Relaxed structures from a DFT study of SiC (F-43m)

They can include metastable forms and reference structures, such as a clean host or a free molecule. Learned potentials proposed many of the starting structures, and made any amorphous part.

A crystal (1 C and 1 Si atoms), relaxed in rev-vdW-DF2:
2
Lattice="0 2.1857 2.1857 2.1857 0 2.1857 2.1857 2.1857 0" pbc="T T T"
C 0 0 0
Si 3.279 3.279 3.279

A crystal (8 C and 8 Si atoms), relaxed in rev-vdW-DF2:
16
Lattice="-1.5447 2.6755 0 1.5447 2.6755 0 0 1.7837 -20.2091" pbc="T T T"
C 0 1.784 -18.314
Si 0 5.351 -17.686
C 0 5.351 -15.792
Si 0 3.567 -15.162
C 0 3.567 -13.269
Si 0 1.784 -12.634
C 0 1.784 -10.734
Si 0 3.567 -10.106
C 0 3.567 -8.212
Si 0 5.351 -7.582
C 0 5.351 -5.687
Si 0 1.784 -5.057
C 0 1.784 -3.163
Si 0 3.567 -2.534
C 0 3.567 -0.64
Si 0 0 -0.005

A crystal (SiC), relaxed in rev-vdW-DF2:
{"group": "P6_3mc", "cell": {"a": 3.089, "c": 20.209}, "sites": [["C", "2a", 0, 0, 0.0938], ["C", "2b", "1/3", "2/3", 0.3441], ["C", "2b", "1/3", "2/3", 0.7187], ["C", "2b", "1/3", "2/3", 0.9689], ["Si", "2a", 0, 0, 0.0001], ["Si", "2b", "1/3", "2/3", 0.2501], ["Si", "2b", "1/3", "2/3", 0.625], ["Si", "2b", "1/3", "2/3", 0.8752]]}
